Relaxed crystal structures

Ba16Co15FeO48 (P1), relaxed in r2SCAN+U:
{"group": "P1", "cell": {"a": 9.631, "b": 11.332, "c": 11.314, "alpha": 59.93, "beta": 91.2, "gamma": 92.37}, "sites": [["Ba", "1a", 0.125, 0.1667, 0.1667], ["Ba", "1a", 0.3784, 0.3312, 0.8328], ["Ba", "1a", 0.1233, 0.1665, 0.663], ["Ba", "1a", 0.3754, 0.3319, 0.3323], ["Ba", "1a", 0.1223, 0.6632, 0.1665], ["Ba", "1a", 0.3746, 0.832, 0.8327], ["Ba", "1a", 0.1232, 0.665, 0.6653], ["Ba", "1a", 0.3757, 0.832, 0.332], ["Ba", "1a", 0.6234, 0.1649, 0.1637], ["Ba", "1a", 0.8681, 0.3331, 0.8321], ["Ba", "1a", 0.6216, 0.1649, 0.668], ["Ba", "1a", 0.8695, 0.3323, 0.3324], ["Ba", "1a", 0.6216, 0.6685, 0.1642], ["Ba", "1a", 0.8692, 0.8317, 0.831], ["Ba", "1a", 0.6207, 0.666, 0.6653], ["Ba", "1a", 0.8685, 0.8323, 0.3333], ["Fe", "1a", -0.0014, -0.0025, -0.0016], ["Co", "1a", 0.2508, -0.0028, -0.0008], ["Co", "1a", -0.0042, -0.0011, 0.4987], ["Co", "1a", 0.2458, -0.0016, 0.4991], ["Co", "1a", -0.0011, 0.4988, -0.0012], ["Co", "1a", 0.2492, 0.4987, -0.0011], ["Co", "1a", -0.0046, 0.4989, 0.4991], ["Co", "1a", 0.2455, 0.4987, 0.4989], ["Co", "1a", 0.5015, -0.0004, -0.0005], ["Co", "1a", 0.7518, 0.0003, -0.0016], ["Co", "1a", 0.4959, -0.001, 0.499], ["Co", "1a", 0.7458, -0.0005, 0.4987], ["Co", "1a", 0.4989, 0.4991, -0.0011], ["Co", "1a", 0.7485, 0.4993, -0.0012], ["Co", "1a", 0.4955, 0.4991, 0.4985], ["Co", "1a", 0.7455, 0.4993, 0.4987], ["O", "1a", 0.1131, 0.4251, 0.926], ["O", "1a", 0.3836, 0.072, 0.0723], ["O", "1a", 0.3707, 0.0721, 0.3521], ["O", "1a", 0.1205, 0.4252, 0.6456], ["O", "1a", 0.1326, 0.1439, 0.926], ["O", "1a", 0.3635, 0.3522, 0.0722], ["O", "1a", 0.1092, 0.4253, 0.4257], ["O", "1a", 0.3817, 0.072, 0.5724], ["O", "1a", 0.3736, 0.0719, 0.8524], ["O", "1a", 0.1238, 0.4253, 0.1458], ["O", "1a", 0.1319, 0.1454, 0.4255], ["O", "1a", 0.3601, 0.3521, 0.572], ["O", "1a", 0.1155, 0.924, 0.9249], ["O", "1a", 0.3846, 0.5723, 0.0724], ["O", "1a", 0.3705, 0.5722, 0.3518], ["O", "1a", 0.1209, 0.9252, 0.6456], ["O", "1a", 0.1352, 0.6451, 0.9256], ["O", "1a", 0.3638, 0.8514, 0.0727], ["O", "1a", 0.1095, 0.9254, 0.4255], ["O", "1a", 0.3815, 0.5721, 0.5722], ["O", "1a", 0.3747, 0.5725, 0.8516], ["O", "1a", 0.1247, 0.925, 0.1458], ["O", "1a", 0.1317, 0.6453, 0.4257], ["O", "1a", 0.3604, 0.8518, 0.5723], ["O", "1a", 0.6134, 0.4262, 0.925], ["O", "1a", 0.8889, 0.0731, 0.0728], ["O", "1a", 0.8704, 0.0727, 0.3518], ["O", "1a", 0.6206, 0.4261, 0.6456], ["O", "1a", 0.6325, 0.1487, 0.9243], ["O", "1a", 0.8623, 0.3525, 0.072], ["O", "1a", 0.6097, 0.4259, 0.4254], ["O", "1a", 0.8819, 0.0726, 0.5719], ["O", "1a", 0.8824, 0.0735, 0.8499], ["O", "1a", 0.6234, 0.4257, 0.146], ["O", "1a", 0.6314, 0.1459, 0.4258], ["O", "1a", 0.8591, 0.3525, 0.5723], ["O", "1a", 0.6166, 0.9266, 0.9254], ["O", "1a", 0.8844, 0.5724, 0.0718], ["O", "1a", 0.87, 0.5726, 0.352], ["O", "1a", 0.621, 0.9255, 0.646], ["O", "1a", 0.6345, 0.6461, 0.9255], ["O", "1a", 0.8759, 0.8501, 0.0732], ["O", "1a", 0.6101, 0.9257, 0.4257], ["O", "1a", 0.8815, 0.5727, 0.572], ["O", "1a", 0.8739, 0.5726, 0.8518], ["O", "1a", 0.6241, 0.9257, 0.1464], ["O", "1a", 0.631, 0.6462, 0.4253], ["O", "1a", 0.8596, 0.8525, 0.572]]}

Ba16Co15RhO48 (P-1), relaxed in r2SCAN+U:
{"group": "P-1", "cell": {"a": 9.649, "b": 11.32, "c": 11.335, "alpha": 119.93, "beta": 91.24, "gamma": 91.26}, "sites": [["Ba", "2i", 0.1222, 0.8337, 0.1674], ["Ba", "2i", 0.1227, 0.3339, 0.1674], ["Ba", "2i", 0.1257, 0.3337, 0.6668], ["Ba", "2i", 0.1266, 0.8331, 0.6667], ["Ba", "2i", 0.3707, 0.1656, 0.3328], ["Ba", "2i", 0.3722, 0.6677, 0.8363], ["Ba", "2i", 0.3734, 0.6672, 0.3316], ["Ba", "2i", 0.3745, 0.1667, 0.8335], ["Co", "1a", 0, 0, 0], ["Co", "1b", 0, 0, 0.5], ["Co", "1c", 0, 0.5, 0], ["Co", "1d", 0.5, 0, 0], ["Co", "1e", 0.5, 0.5, 0], ["Co", "1f", 0.5, 0, 0.5], ["Co", "1g", 0, 0.5, 0.5], ["Co", "2i", 0.2461, 0.4996, 0.501], ["Co", "2i", 0.25, 0.0001, 0.5003], ["Co", "2i", 0.2503, 0.0006, 0.0005], ["Co", "2i", 0.25, 0.5001, 0.0004], ["Rh", "1h", 0.5, 0.5, 0.5], ["O", "2i", 0.1138, 0.3536, 0.9269], ["O", "2i", 0.1139, 0.8535, 0.4268], ["O", "2i", 0.1144, 0.8539, 0.9272], ["O", "2i", 0.1167, 0.3532, 0.427], ["O", "2i", 0.1225, 0.5739, 0.4273], ["O", "2i", 0.125, 0.0734, 0.4268], ["O", "2i", 0.1252, 0.0737, 0.927], ["O", "2i", 0.1254, 0.5739, 0.9274], ["O", "2i", 0.1304, 0.5748, 0.6495], ["O", "2i", 0.1361, 0.0734, 0.6466], ["O", "2i", 0.1359, 0.0738, 0.1468], ["O", "2i", 0.1359, 0.5736, 0.1468], ["O", "2i", 0.3577, 0.4236, 0.3462], ["O", "2i", 0.3634, 0.9268, 0.3536], ["O", "2i", 0.3636, 0.4269, 0.8541], ["O", "2i", 0.3637, 0.9269, 0.8541], ["O", "2i", 0.3653, 0.4242, 0.5788], ["O", "2i", 0.3751, 0.4268, 0.0732], ["O", "2i", 0.3748, 0.6517, 0.5769], ["O", "2i", 0.375, 0.9265, 0.5731], ["O", "2i", 0.3749, 0.9272, 0.0742], ["O", "2i", 0.3864, 0.1465, 0.5737], ["O", "2i", 0.3864, 0.6469, 0.0738], ["O", "2i", 0.3868, 0.1468, 0.0734]]}

Ba16Co15CrO48 (P-1), relaxed in r2SCAN+U:
{"group": "P-1", "cell": {"a": 9.631, "b": 11.319, "c": 11.32, "alpha": 119.89, "beta": 91.22, "gamma": 91.24}, "sites": [["Ba", "2i", 0.1218, 0.8336, 0.1671], ["Ba", "2i", 0.125, 0.3337, 0.1674], ["Ba", "2i", 0.1269, 0.3337, 0.6661], ["Ba", "2i", 0.1281, 0.8323, 0.6661], ["Ba", "2i", 0.3728, 0.1649, 0.3323], ["Ba", "2i", 0.3733, 0.6678, 0.3323], ["Ba", "2i", 0.3727, 0.6676, 0.8349], ["Ba", "2i", 0.3747, 0.1671, 0.8336], ["Co", "1a", 0, 0, 0], ["Co", "1b", 0, 0, 0.5], ["Co", "1c", 0, 0.5, 0], ["Co", "1d", 0.5, 0, 0], ["Co", "1e", 0.5, 0.5, 0], ["Co", "1f", 0.5, 0, 0.5], ["Co", "1g", 0, 0.5, 0.5], ["Co", "2i", 0.25, 0.0002, 0.0002], ["Co", "2i", 0.25, 0.0002, 0.5002], ["Co", "2i", 0.25, 0.5002, 0.0001], ["Co", "2i", 0.2502, 0.5, 0.4997], ["Cr", "1h", 0.5, 0.5, 0.5], ["O", "2i", 0.1141, 0.3535, 0.9267], ["O", "2i", 0.1141, 0.8534, 0.9266], ["O", "2i", 0.1139, 0.8536, 0.4267], ["O", "2i", 0.1157, 0.3539, 0.4269], ["O", "2i", 0.1234, 0.5739, 0.4266], ["O", "2i", 0.1255, 0.0736, 0.4267], ["O", "2i", 0.1248, 0.0735, 0.9267], ["O", "2i", 0.125, 0.5736, 0.9266], ["O", "2i", 0.1362, 0.0734, 0.1467], ["O", "2i", 0.1357, 0.0736, 0.6468], ["O", "2i", 0.1361, 0.5737, 0.1466], ["O", "2i", 0.1359, 0.5735, 0.6466], ["O", "2i", 0.3621, 0.4262, 0.351], ["O", "2i", 0.3638, 0.4267, 0.8536], ["O", "2i", 0.364, 0.9268, 0.3534], ["O", "2i", 0.3638, 0.9269, 0.8536], ["O", "2i", 0.3741, 0.4244, 0.5743], ["O", "2i", 0.3751, 0.4269, 0.0736], ["O", "2i", 0.375, 0.9266, 0.0735], ["O", "2i", 0.3746, 0.9268, 0.5735], ["O", "2i", 0.3827, 0.6492, 0.5732], ["O", "2i", 0.3863, 0.1467, 0.0736], ["O", "2i", 0.3865, 0.1467, 0.5735], ["O", "2i", 0.3863, 0.6469, 0.0733]]}

Ba16Co15GaO48 (P-1), relaxed in r2SCAN+U:
{"group": "P-1", "cell": {"a": 9.651, "b": 11.32, "c": 11.322, "alpha": 119.9, "beta": 91.44, "gamma": 90.93}, "sites": [["Ba", "2i", 0.1229, 0.1674, 0.8342], ["Ba", "2i", 0.1263, 0.1657, 0.3327], ["Ba", "2i", 0.1292, 0.6668, 0.3326], ["Ba", "2i", 0.1344, 0.6667, 0.834], ["Ba", "2i", 0.3727, 0.3332, 0.6668], ["Ba", "2i", 0.3738, 0.8335, 0.6668], ["Ba", "2i", 0.3763, 0.333, 0.1663], ["Ba", "2i", 0.3771, 0.8336, 0.1676], ["Co", "1a", 0, 0, 0], ["Co", "1b", 0, 0, 0.5], ["Co", "1c", 0, 0.5, 0], ["Co", "1d", 0.5, 0, 0], ["Co", "1e", 0.5, 0.5, 0], ["Co", "1f", 0.5, 0, 0.5], ["Co", "1g", 0, 0.5, 0.5], ["Co", "2i", 0.2472, 0.5, 0.5001], ["Co", "2i", 0.2501, 0.0004, 0.0005], ["Co", "2i", 0.2501, 0.0003, 0.5003], ["Co", "2i", 0.2501, 0.4999, 0.0005], ["Ga", "1h", 0.5, 0.5, 0.5], ["O", "2i", 0.11, 0.4269, 0.3541], ["O", "2i", 0.114, 0.4267, 0.8539], ["O", "2i", 0.114, 0.9268, 0.3537], ["O", "2i", 0.1143, 0.9269, 0.8538], ["O", "2i", 0.1239, 0.426, 0.5736], ["O", "2i", 0.1263, 0.4268, 0.0737], ["O", "2i", 0.1257, 0.9267, 0.0735], ["O", "2i", 0.126, 0.927, 0.5736], ["O", "2i", 0.1284, 0.6474, 0.5736], ["O", "2i", 0.1358, 0.1466, 0.0737], ["O", "2i", 0.1355, 0.1467, 0.5737], ["O", "2i", 0.1355, 0.6466, 0.0736], ["O", "2i", 0.3567, 0.3489, 0.4244], ["O", "2i", 0.3611, 0.5755, 0.4241], ["O", "2i", 0.3645, 0.3533, 0.9267], ["O", "2i", 0.3646, 0.8538, 0.4268], ["O", "2i", 0.3648, 0.8538, 0.9274], ["O", "2i", 0.3742, 0.0734, 0.4268], ["O", "2i", 0.3743, 0.0735, 0.9268], ["O", "2i", 0.3742, 0.5737, 0.9273], ["O", "2i", 0.3741, 0.5758, 0.6516], ["O", "2i", 0.3865, 0.0734, 0.6467], ["O", "2i", 0.3868, 0.0736, 0.1468], ["O", "2i", 0.3869, 0.5733, 0.1468]]}

Ba16Co15VO48 (P-1), relaxed in r2SCAN+U:
{"group": "P-1", "cell": {"a": 9.601, "b": 11.325, "c": 11.325, "alpha": 119.94, "beta": 91.39, "gamma": 90.46}, "sites": [["Ba", "2i", 0.1211, 0.1672, 0.834], ["Ba", "2i", 0.1238, 0.1683, 0.3346], ["Ba", "2i", 0.1257, 0.6665, 0.3345], ["Ba", "2i", 0.1312, 0.6662, 0.8323], ["Ba", "2i", 0.3721, 0.3322, 0.1645], ["Ba", "2i", 0.3728, 0.3326, 0.6677], ["Ba", "2i", 0.3733, 0.8348, 0.6675], ["Ba", "2i", 0.3751, 0.8338, 0.1675], ["Co", "1a", 0, 0, 0], ["Co", "1b", 0, 0, 0.5], ["Co", "1c", 0, 0.5, 0], ["Co", "1d", 0.5, 0, 0], ["Co", "1e", 0.5, 0.5, 0], ["Co", "1f", 0.5, 0, 0.5], ["Co", "1g", 0, 0.5, 0.5], ["Co", "2i", 0.2493, 0.501, 0.5013], ["Co", "2i", 0.2504, 0.0005, 0.0007], ["Co", "2i", 0.25, 0.0003, 0.5004], ["Co", "2i", 0.25, 0.5, 0.0005], ["V", "1h", 0.5, 0.5, 0.5], ["O", "2i", 0.1144, 0.4267, 0.8537], ["O", "2i", 0.1147, 0.9268, 0.3535], ["O", "2i", 0.1154, 0.9271, 0.8538], ["O", "2i", 0.1165, 0.4276, 0.3554], ["O", "2i", 0.1244, 0.4258, 0.5742], ["O", "2i", 0.1274, 0.6497, 0.5749], ["O", "2i", 0.1265, 0.927, 0.074], ["O", "2i", 0.1269, 0.9272, 0.574], ["O", "2i", 0.1299, 0.6468, 0.0737], ["O", "2i", 0.131, 0.4268, 0.0742], ["O", "2i", 0.1335, 0.1471, 0.5741], ["O", "2i", 0.134, 0.1471, 0.0741], ["O", "2i", 0.366, 0.8535, 0.4268], ["O", "2i", 0.3663, 0.8537, 0.9273], ["O", "2i", 0.3695, 0.3531, 0.9266], ["O", "2i", 0.3691, 0.5735, 0.9268], ["O", "2i", 0.373, 0.0735, 0.4269], ["O", "2i", 0.3734, 0.074, 0.9267], ["O", "2i", 0.3737, 0.3505, 0.4255], ["O", "2i", 0.376, 0.5751, 0.4253], ["O", "2i", 0.3828, 0.5753, 0.6505], ["O", "2i", 0.3858, 0.0736, 0.1471], ["O", "2i", 0.3859, 0.0736, 0.6471], ["O", "2i", 0.3864, 0.5732, 0.1467]]}

Ba16Co15TiO48 (P-1), relaxed in r2SCAN+U:
{"group": "P-1", "cell": {"a": 9.653, "b": 11.329, "c": 11.339, "alpha": 119.88, "beta": 91.61, "gamma": 90.96}, "sites": [["Ba", "2i", 0.1187, 0.1674, 0.834], ["Ba", "2i", 0.1261, 0.1676, 0.3336], ["Ba", "2i", 0.1286, 0.6661, 0.3335], ["Ba", "2i", 0.1315, 0.6659, 0.8318], ["Ba", "2i", 0.3698, 0.3319, 0.6692], ["Ba", "2i", 0.3702, 0.8372, 0.669], ["Ba", "2i", 0.3722, 0.3313, 0.1625], ["Ba", "2i", 0.3746, 0.8339, 0.1677], ["Co", "1a", 0, 0, 0], ["Co", "1b", 0, 0, 0.5], ["Co", "1c", 0, 0.5, 0], ["Co", "1d", 0.5, 0, 0], ["Co", "1e", 0.5, 0.5, 0], ["Co", "1f", 0.5, 0, 0.5], ["Co", "1g", 0, 0.5, 0.5], ["Co", "2i", 0.2489, 0.5012, 0.501], ["Co", "2i", 0.25, 0.0004, 0.0006], ["Co", "2i", 0.2498, 0.0004, 0.5004], ["Co", "2i", 0.25, 0.5004, 0.0006], ["Ti", "1h", 0.5, 0.5, 0.5], ["O", "2i", 0.1126, 0.4274, 0.3544], ["O", "2i", 0.1133, 0.4271, 0.854], ["O", "2i", 0.1133, 0.9272, 0.3539], ["O", "2i", 0.1138, 0.9269, 0.8539], ["O", "2i", 0.1255, 0.9269, 0.0736], ["O", "2i", 0.1263, 0.9268, 0.5738], ["O", "2i", 0.1266, 0.4269, 0.0734], ["O", "2i", 0.1269, 0.4271, 0.5734], ["O", "2i", 0.1337, 0.6468, 0.5737], ["O", "2i", 0.1351, 0.1467, 0.5737], ["O", "2i", 0.1355, 0.6469, 0.0737], ["O", "2i", 0.136, 0.1465, 0.0734], ["O", "2i", 0.361, 0.3487, 0.4247], ["O", "2i", 0.3639, 0.3536, 0.9269], ["O", "2i", 0.3639, 0.8541, 0.4271], ["O", "2i", 0.3639, 0.8543, 0.9277], ["O", "2i", 0.3668, 0.5764, 0.4242], ["O", "2i", 0.3735, 0.0734, 0.4271], ["O", "2i", 0.3742, 0.0736, 0.9269], ["O", "2i", 0.3737, 0.5737, 0.9276], ["O", "2i", 0.3799, 0.5772, 0.6537], ["O", "2i", 0.3872, 0.0737, 0.1465], ["O", "2i", 0.3872, 0.0735, 0.6466], ["O", "2i", 0.3875, 0.5733, 0.1466]]}

Ba16PbCo15O48 (P-1), relaxed in r2SCAN+U:
{"group": "P-1", "cell": {"a": 9.766, "b": 11.344, "c": 11.362, "alpha": 119.9, "beta": 92.18, "gamma": 90.68}, "sites": [["Ba", "2i", 0.1249, 0.6654, 0.3311], ["Ba", "2i", 0.1392, 0.1691, 0.8282], ["Ba", "2i", 0.1391, 0.1696, 0.3395], ["Ba", "2i", 0.1394, 0.659, 0.8283], ["Ba", "2i", 0.3678, 0.8337, 0.6674], ["Ba", "2i", 0.3764, 0.834, 0.1664], ["Ba", "2i", 0.3796, 0.3321, 0.166], ["Ba", "2i", 0.3873, 0.3321, 0.665], ["Pb", "1a", 0, 0, 0], ["Co", "1b", 0, 0, 0.5], ["Co", "1c", 0, 0.5, 0], ["Co", "1d", 0.5, 0, 0], ["Co", "1e", 0.5, 0.5, 0], ["Co", "1f", 0.5, 0, 0.5], ["Co", "1g", 0, 0.5, 0.5], ["Co", "1h", 0.5, 0.5, 0.5], ["Co", "2i", 0.2498, 0.4988, 0.4982], ["Co", "2i", 0.2498, 0.4993, 0.9988], ["Co", "2i", 0.2499, 0.9988, 0.4982], ["Co", "2i", 0.2633, 0.9995, 0.9991], ["O", "2i", 0.1103, 0.4261, 0.3538], ["O", "2i", 0.1104, 0.4265, 0.8533], ["O", "2i", 0.1099, 0.927, 0.3538], ["O", "2i", 0.1283, 0.4261, 0.572], ["O", "2i", 0.1296, 0.4267, 0.0714], ["O", "2i", 0.1295, 0.9264, 0.571], ["O", "2i", 0.1361, 0.1456, 0.5721], ["O", "2i", 0.1359, 0.6446, 0.0717], ["O", "2i", 0.1367, 0.644, 0.5707], ["O", "2i", 0.1389, 0.9197, 0.8397], ["O", "2i", 0.1545, 0.921, 0.0788], ["O", "2i", 0.158, 0.1574, 0.0785], ["O", "2i", 0.3649, 0.3535, 0.4266], ["O", "2i", 0.3664, 0.3532, 0.925], ["O", "2i", 0.366, 0.8531, 0.4254], ["O", "2i", 0.3714, 0.0728, 0.4266], ["O", "2i", 0.3714, 0.5718, 0.9251], ["O", "2i", 0.3738, 0.5721, 0.4258], ["O", "2i", 0.3751, 0.8516, 0.9251], ["O", "2i", 0.3782, 0.0732, 0.9249], ["O", "2i", 0.3866, 0.5725, 0.645], ["O", "2i", 0.3876, 0.0721, 0.6447], ["O", "2i", 0.3879, 0.5721, 0.1443], ["O", "2i", 0.3912, 0.0746, 0.1493]]}

Ba16Co15MnO48 (P-1), relaxed in r2SCAN+U:
{"group": "P-1", "cell": {"a": 9.643, "b": 11.311, "c": 11.328, "alpha": 119.91, "beta": 92.03, "gamma": 90.46}, "sites": [["Ba", "2i", 0.1224, 0.167, 0.8337], ["Ba", "2i", 0.1257, 0.1671, 0.3334], ["Ba", "2i", 0.1265, 0.6663, 0.3332], ["Ba", "2i", 0.1292, 0.6662, 0.8327], ["Ba", "2i", 0.3725, 0.3333, 0.6679], ["Ba", "2i", 0.3731, 0.8345, 0.6677], ["Ba", "2i", 0.3738, 0.3326, 0.1652], ["Ba", "2i", 0.3753, 0.8336, 0.1672], ["Co", "1a", 0, 0, 0], ["Co", "1b", 0, 0, 0.5], ["Co", "1c", 0, 0.5, 0], ["Co", "1d", 0.5, 0, 0], ["Co", "1e", 0.5, 0.5, 0], ["Co", "1f", 0.5, 0, 0.5], ["Co", "1g", 0, 0.5, 0.5], ["Co", "2i", 0.25, 0.0002, 0.0003], ["Co", "2i", 0.25, 0.0002, 0.5002], ["Co", "2i", 0.2498, 0.4998, 0.0001], ["Co", "2i", 0.2495, 0.501, 0.5012], ["Mn", "1h", 0.5, 0.5, 0.5], ["O", "2i", 0.1122, 0.4272, 0.3541], ["O", "2i", 0.1121, 0.4267, 0.8537], ["O", "2i", 0.1124, 0.927, 0.3538], ["O", "2i", 0.1126, 0.9267, 0.8537], ["O", "2i", 0.1279, 0.9268, 0.0737], ["O", "2i", 0.1294, 0.4267, 0.5734], ["O", "2i", 0.1286, 0.9268, 0.5737], ["O", "2i", 0.1312, 0.4266, 0.0735], ["O", "2i", 0.1317, 0.647, 0.0735], ["O", "2i", 0.1331, 0.647, 0.5736], ["O", "2i", 0.1341, 0.147, 0.5738], ["O", "2i", 0.1348, 0.1468, 0.0736], ["O", "2i", 0.3653, 0.8536, 0.9271], ["O", "2i", 0.3656, 0.8534, 0.4266], ["O", "2i", 0.3667, 0.3528, 0.4266], ["O", "2i", 0.3677, 0.3531, 0.9264], ["O", "2i", 0.3687, 0.5735, 0.927], ["O", "2i", 0.3697, 0.5742, 0.4263], ["O", "2i", 0.3712, 0.0734, 0.4267], ["O", "2i", 0.372, 0.0734, 0.9267], ["O", "2i", 0.3845, 0.5753, 0.6502], ["O", "2i", 0.388, 0.0733, 0.6465], ["O", "2i", 0.3878, 0.0736, 0.1467], ["O", "2i", 0.3881, 0.5729, 0.1463]]}

Ba16Co15SbO48 (P-1), relaxed in r2SCAN+U:
{"group": "P-1", "cell": {"a": 9.685, "b": 11.345, "c": 11.348, "alpha": 119.91, "beta": 91.74, "gamma": 90.96}, "sites": [["Ba", "2i", 0.1164, 0.1678, 0.8346], ["Ba", "2i", 0.1231, 0.1693, 0.3352], ["Ba", "2i", 0.1267, 0.6662, 0.3349], ["Ba", "2i", 0.1324, 0.666, 0.8319], ["Ba", "2i", 0.367, 0.8391, 0.6699], ["Ba", "2i", 0.3686, 0.3305, 0.6701], ["Ba", "2i", 0.3695, 0.33, 0.1599], ["Ba", "2i", 0.3729, 0.8346, 0.1684], ["Co", "1a", 0, 0, 0], ["Co", "1b", 0, 0, 0.5], ["Co", "1c", 0, 0.5, 0], ["Co", "1d", 0.5, 0, 0], ["Co", "1e", 0.5, 0.5, 0], ["Co", "1f", 0.5, 0, 0.5], ["Co", "1g", 0, 0.5, 0.5], ["Co", "2i", 0.2405, 0.5012, 0.5013], ["Co", "2i", 0.25, 0.0008, 0.0011], ["Co", "2i", 0.2501, 0.0007, 0.5008], ["Co", "2i", 0.25, 0.5008, 0.001], ["Sb", "1h", 0.5, 0.5, 0.5], ["O", "2i", 0.1121, 0.4271, 0.3548], ["O", "2i", 0.1128, 0.4274, 0.8545], ["O", "2i", 0.1132, 0.9274, 0.3546], ["O", "2i", 0.1133, 0.9275, 0.8545], ["O", "2i", 0.1206, 0.4258, 0.5743], ["O", "2i", 0.1262, 0.6509, 0.5757], ["O", "2i", 0.1261, 0.9272, 0.0739], ["O", "2i", 0.1274, 0.4273, 0.0738], ["O", "2i", 0.1266, 0.9279, 0.5743], ["O", "2i", 0.1351, 0.1468, 0.5743], ["O", "2i", 0.1349, 0.6469, 0.0741], ["O", "2i", 0.1356, 0.1467, 0.074], ["O", "2i", 0.3618, 0.3463, 0.4235], ["O", "2i", 0.3637, 0.3541, 0.9272], ["O", "2i", 0.3635, 0.8547, 0.4276], ["O", "2i", 0.3637, 0.8548, 0.928], ["O", "2i", 0.3668, 0.5776, 0.4233], ["O", "2i", 0.3729, 0.0733, 0.4278], ["O", "2i", 0.3729, 0.0736, 0.9272], ["O", "2i", 0.3726, 0.5736, 0.9278], ["O", "2i", 0.376, 0.5778, 0.6552], ["O", "2i", 0.3883, 0.0734, 0.1462], ["O", "2i", 0.3882, 0.0736, 0.6469], ["O", "2i", 0.3884, 0.5734, 0.1462]]}
